Relaxed structures: Immm Sr2PdO3(001) on Fd-3m La2Hf2O7(110)

6 cells of Sr2PdO3(001) on 1 of La2Hf2O7(110), with [010] along [1-10]; the film is strained by +1.7% and −4.9% in the plane and +1.5% along its normal. The learned potential PET-MAD placed the film on the substrate, for up to three pairs of terminations. DFT then relaxed up to 6 Å on each side of the interface, with the rest of the substrate held and the rest of the film rigid, and the same atoms of each slab alone.

The interface (20 Hf, 20 La, 142 O, 24 Pd and 48 Sr atoms), relaxed in r2SCAN+rVV10:
254
Lattice="7.5917 0 0 0 10.7363 0 0 0 60.48" pbc="T T F"
O 1.687 8.109 7.752
O 5.905 8.106 7.757
La 3.79 9.571 7.962
Hf 7.59 9.229 8.096
O 1.476 0.012 8.313
O 6.118 0.011 8.311
O 3.797 0.723 9.59
La 1.924 6.697 9.723
La 5.668 6.697 9.722
O 0 2.124 9.843
O 3.796 5.185 9.832
O 3.793 8.301 9.779
Hf 1.805 1.203 9.913
Hf 5.788 1.2 9.913
O 0.001 5.505 9.86
O 0.002 8.545 9.907
O 2.256 2.701 11.278
O 5.335 2.703 11.275
O 1.581 10.7 11.415
O 6.01 10.699 11.417
La 7.59 4.045 11.578
Hf 3.795 4.097 11.604
Hf 0 9.323 11.805
La 3.795 9.255 11.819
O 2.236 5.364 12.101
O 5.355 5.362 12.103
O 1.579 8.074 12.091
O 6.014 8.072 12.089
O 3.796 0 13.624
La 1.898 1.342 13.624
La 5.694 1.342 13.624
O 0 2.684 13.624
O 3.796 3.165 13.624
O 0 5.849 13.624
Hf 1.898 6.71 13.624
Hf 5.694 6.71 13.624
O 3.796 7.572 13.624
O 0 10.256 13.624
O 2.238 5.368 15.182
O 5.354 5.368 15.182
O 1.558 8.052 15.182
O 6.034 8.052 15.182
La 0 4.026 15.522
Hf 3.796 4.026 15.522
Hf 0 9.394 15.522
La 3.796 9.394 15.522
O 1.558 0 15.862
O 6.034 0 15.862
O 2.238 2.684 15.862
O 5.354 2.684 15.862
O 3.796 0.481 17.42
Hf 1.898 1.342 17.42
Hf 5.694 1.342 17.42
O 0 2.203 17.42
O 3.796 4.887 17.42
O 0 5.368 17.42
La 1.898 6.71 17.42
La 5.694 6.71 17.42
O 3.796 8.052 17.42
O 0 8.533 17.42
O 1.558 0 18.978
O 6.034 0 18.978
O 2.238 2.684 18.978
O 5.354 2.684 18.978
La 0 4.026 19.318
Hf 3.796 4.026 19.318
Hf 0 9.394 19.318
La 3.796 9.394 19.318
O 2.238 5.368 19.658
O 5.354 5.368 19.658
O 1.558 8.052 19.658
O 6.034 8.052 19.658
O 3.794 0.05 21.183
La 1.919 1.428 21.198
La 5.669 1.431 21.201
O -0.001 5.867 21.175
Hf 1.884 6.66 21.203
Hf 5.706 6.66 21.203
O 3.795 7.562 21.203
O 0 10.301 21.22
O 7.591 2.732 21.268
O 3.795 3.188 21.255
O 1.545 8.047 22.734
O 6.043 8.046 22.735
O 2.226 5.35 22.753
O 5.362 5.349 22.753
La 3.792 9.259 22.952
Hf 7.589 9.335 23.052
La 0 4.018 23.33
Hf 3.794 4.118 23.299
O 1.62 10.696 23.445
O 5.967 10.698 23.443
O 2.242 2.716 23.592
O 5.345 2.716 23.589
Hf 1.812 1.216 24.924
Hf 5.774 1.215 24.924
O 3.793 8.223 24.931
O 7.589 2.121 25.027
O 3.793 5.166 25.044
La 1.891 6.769 25.016
La 5.691 6.764 25.016
O 7.589 8.651 24.96
O 7.589 5.474 25.055
O 3.793 0.848 25.287
O 1.49 0.112 26.64
O 6.096 0.098 26.628
La 3.791 9.576 26.816
Hf 7.584 9.314 26.918
O 1.709 8.105 27.004
O 5.875 8.093 27.003
O 7.572 9.51 28.999
O 3.821 2.356 29.127
Sr 5.67 4.073 29.125
Sr 1.877 4.26 29.133
O 3.804 9.576 29.112
Sr 5.734 0.604 29.209
Sr 1.833 0.825 29.157
O 7.533 2.418 29.178
O 0.025 5.886 29.236
O 3.746 5.901 29.217
Sr 5.693 7.474 29.328
Sr 1.895 7.734 29.384
O 1.888 2.943 31.102
O 5.677 5.313 31.14
O 1.881 10.1 31.068
Pd 3.782 2.37 31.2
Pd 7.579 2.392 31.226
O 5.68 8.985 31.208
Pd 7.58 9.53 31.161
Pd 3.781 9.552 31.187
O 5.683 1.821 31.256
Pd 3.787 5.863 31.265
Pd 7.568 5.859 31.273
O 1.881 6.36 31.354
Sr 1.886 0.666 33.133
Sr 5.676 0.443 33.172
Sr 5.678 4.002 33.171
Sr 1.883 4.234 33.159
Sr 5.675 7.584 33.168
Sr 1.888 7.802 33.202
O 0.011 9.511 33.22
O 0.013 2.34 33.319
O 3.756 2.343 33.3
O 3.818 5.901 33.348
O 3.756 9.51 33.262
O 7.537 5.906 33.357
O 1.882 0.571 35.644
O 5.678 0.571 35.644
O 1.882 4.149 35.644
O 5.678 4.149 35.644
O 1.882 7.728 35.644
O 5.678 7.728 35.644
Sr 3.781 2.306 35.807
Sr 7.577 2.306 35.807
Sr 3.781 5.885 35.807
Sr 7.577 5.885 35.807
Sr 3.781 9.464 35.807
Sr 7.577 9.464 35.807
O 3.777 0.326 37.729
O 7.573 0.326 37.729
Pd 1.88 0.623 37.72
Pd 5.676 0.623 37.72
O 3.777 3.905 37.729
O 7.573 3.905 37.729
Pd 1.88 4.202 37.72
Pd 5.676 4.202 37.72
O 3.777 7.484 37.729
O 7.573 7.484 37.729
Pd 1.88 7.78 37.72
Pd 5.676 7.78 37.72
Sr 3.78 2.304 39.636
Sr 7.575 2.304 39.636
Sr 3.78 5.883 39.636
Sr 7.575 5.883 39.636
Sr 3.78 9.461 39.636
Sr 7.575 9.461 39.636
O 1.882 0.571 39.798
O 5.677 0.571 39.798
O 1.882 4.15 39.798
O 5.677 4.15 39.798
O 1.882 7.729 39.798
O 5.677 7.729 39.798
O 3.78 2.36 42.127
O 7.576 2.36 42.127
O 3.78 5.939 42.127
O 7.576 5.939 42.127
O 3.78 9.517 42.127
O 7.576 9.517 42.127
Sr 1.883 0.517 42.29
Sr 5.679 0.517 42.29
Sr 1.883 4.096 42.29
Sr 5.679 4.096 42.29
Sr 1.883 7.675 42.29
Sr 5.679 7.675 42.29
O 1.879 2.116 44.212
O 5.675 2.116 44.212
Pd 3.778 2.412 44.203
Pd 7.574 2.412 44.203
O 1.879 5.694 44.212
O 5.675 5.694 44.212
Pd 3.778 5.991 44.203
Pd 7.574 5.991 44.203
O 1.879 9.273 44.212
O 5.675 9.273 44.212
Pd 3.778 9.57 44.203
Pd 7.574 9.57 44.203
Sr 1.882 0.514 46.119
Sr 5.678 0.514 46.119
Sr 1.882 4.093 46.119
Sr 5.678 4.093 46.119
Sr 1.882 7.672 46.119
Sr 5.678 7.672 46.119
O 3.78 2.361 46.281
O 7.575 2.361 46.281
O 3.78 5.939 46.281
O 7.575 5.939 46.281
O 3.78 9.518 46.281
O 7.575 9.518 46.281
O 1.884 0.571 48.598
O 5.68 0.571 48.598
O 1.884 4.15 48.598
O 5.68 4.15 48.598
O 1.884 7.728 48.598
O 5.68 7.728 48.598
Sr 3.779 2.303 48.765
Sr 7.575 2.303 48.765
Sr 3.779 5.882 48.765
Sr 7.575 5.882 48.765
Sr 3.779 9.46 48.765
Sr 7.575 9.46 48.765
O 3.78 0.303 50.711
O 7.576 0.303 50.711
Pd 1.883 0.619 50.674
Pd 5.679 0.619 50.674
O 3.78 3.881 50.711
O 7.576 3.881 50.711
Pd 1.883 4.197 50.674
Pd 5.679 4.197 50.674
O 3.78 7.46 50.711
O 7.576 7.46 50.711
Pd 1.883 7.776 50.674
Pd 5.679 7.776 50.674
Sr 3.781 2.316 52.6
Sr 7.577 2.316 52.6
Sr 3.781 5.895 52.6
Sr 7.577 5.895 52.6
Sr 3.781 9.474 52.6
Sr 7.577 9.474 52.6
O 1.883 0.591 52.736
O 5.678 0.591 52.736
O 1.883 4.169 52.736
O 5.678 4.169 52.736
O 1.883 7.748 52.736
O 5.678 7.748 52.736

The strained slab of Immm Sr2PdO3(001) alone (72 O, 24 Pd and 48 Sr atoms), relaxed in r2SCAN+rVV10:
144
Lattice="7.5917 0 0 0 10.7363 0 0 0 38.4" pbc="T T F"
O 3.782 2.34 7.396
O 7.572 2.341 7.395
O 3.782 5.919 7.395
O 7.572 5.92 7.395
O 3.781 9.498 7.395
O 7.571 9.498 7.396
Sr 5.676 0.435 7.5
Sr 1.881 0.673 7.5
Sr 5.676 4.014 7.5
Sr 1.88 4.252 7.497
Sr 5.676 7.593 7.5
Sr 1.88 7.831 7.498
O 5.676 1.772 9.444
O 1.881 2.903 9.428
O 5.676 5.35 9.444
O 1.881 6.482 9.429
O 5.676 8.929 9.444
O 1.88 10.06 9.431
Pd 3.779 2.339 9.467
Pd 7.574 2.339 9.467
Pd 3.779 5.918 9.466
Pd 7.574 5.918 9.466
Pd 3.779 9.496 9.467
Pd 7.574 9.496 9.467
Sr 5.677 0.431 11.431
Sr 1.881 0.653 11.429
Sr 5.677 4.01 11.431
Sr 1.881 4.231 11.428
Sr 5.677 7.588 11.431
Sr 1.881 7.811 11.428
O 3.776 2.337 11.559
O 7.578 2.337 11.559
O 3.776 5.916 11.559
O 7.578 5.916 11.559
O 3.776 9.495 11.56
O 7.578 9.495 11.56
O 1.881 0.569 13.902
O 5.677 0.569 13.902
O 1.881 4.148 13.902
O 5.677 4.148 13.902
O 1.881 7.727 13.902
O 5.677 7.727 13.902
Sr 3.78 2.305 14.065
Sr 7.576 2.305 14.065
Sr 3.78 5.884 14.065
Sr 7.576 5.884 14.065
Sr 3.78 9.463 14.065
Sr 7.576 9.463 14.065
O 3.775 0.325 15.987
O 7.571 0.325 15.987
Pd 1.879 0.622 15.978
Pd 5.675 0.622 15.978
O 3.775 3.904 15.987
O 7.571 3.904 15.987
Pd 1.879 4.2 15.978
Pd 5.675 4.2 15.978
O 3.775 7.483 15.987
O 7.571 7.483 15.987
Pd 1.879 7.779 15.978
Pd 5.675 7.779 15.978
Sr 3.778 2.303 17.894
Sr 7.574 2.303 17.894
Sr 3.778 5.881 17.894
Sr 7.574 5.881 17.894
Sr 3.778 9.46 17.894
Sr 7.574 9.46 17.894
O 1.88 0.57 18.056
O 5.676 0.57 18.056
O 1.88 4.149 18.056
O 5.676 4.149 18.056
O 1.88 7.728 18.056
O 5.676 7.728 18.056
O 3.779 2.359 20.385
O 7.574 2.359 20.385
O 3.779 5.938 20.385
O 7.574 5.938 20.385
O 3.779 9.516 20.385
O 7.574 9.516 20.385
Sr 1.882 0.516 20.547
Sr 5.678 0.516 20.547
Sr 1.882 4.095 20.547
Sr 5.678 4.095 20.547
Sr 1.882 7.673 20.547
Sr 5.678 7.673 20.547
O 1.877 2.115 22.47
O 5.673 2.115 22.47
Pd 3.777 2.411 22.461
Pd 7.572 2.411 22.461
O 1.877 5.693 22.47
O 5.673 5.693 22.47
Pd 3.777 5.99 22.461
Pd 7.572 5.99 22.461
O 1.877 9.272 22.47
O 5.673 9.272 22.47
Pd 3.777 9.569 22.461
Pd 7.572 9.569 22.461
Sr 1.88 0.513 24.377
Sr 5.676 0.513 24.377
Sr 1.88 4.092 24.377
Sr 5.676 4.092 24.377
Sr 1.88 7.671 24.377
Sr 5.676 7.671 24.377
O 3.778 2.36 24.539
O 7.574 2.36 24.539
O 3.778 5.938 24.539
O 7.574 5.938 24.539
O 3.778 9.517 24.539
O 7.574 9.517 24.539
O 1.882 0.57 26.856
O 5.678 0.57 26.856
O 1.882 4.149 26.856
O 5.678 4.149 26.856
O 1.882 7.727 26.856
O 5.678 7.727 26.856
Sr 3.778 2.302 27.022
Sr 7.574 2.302 27.022
Sr 3.778 5.881 27.022
Sr 7.574 5.881 27.022
Sr 3.778 9.459 27.022
Sr 7.574 9.459 27.022
Pd 1.882 0.618 28.931
Pd 5.677 0.618 28.931
Pd 1.882 4.196 28.931
Pd 5.677 4.196 28.931
Pd 1.882 7.775 28.931
Pd 5.677 7.775 28.931
O 3.779 0.302 28.969
O 7.574 0.302 28.969
O 3.779 3.88 28.969
O 7.574 3.88 28.969
O 3.779 7.459 28.969
O 7.574 7.459 28.969
Sr 3.78 2.315 30.858
Sr 7.575 2.315 30.858
Sr 3.78 5.894 30.858
Sr 7.575 5.894 30.858
Sr 3.78 9.473 30.858
Sr 7.575 9.473 30.858
O 1.881 0.589 30.994
O 5.677 0.589 30.994
O 1.881 4.168 30.994
O 5.677 4.168 30.994
O 1.881 7.747 30.994
O 5.677 7.747 30.994
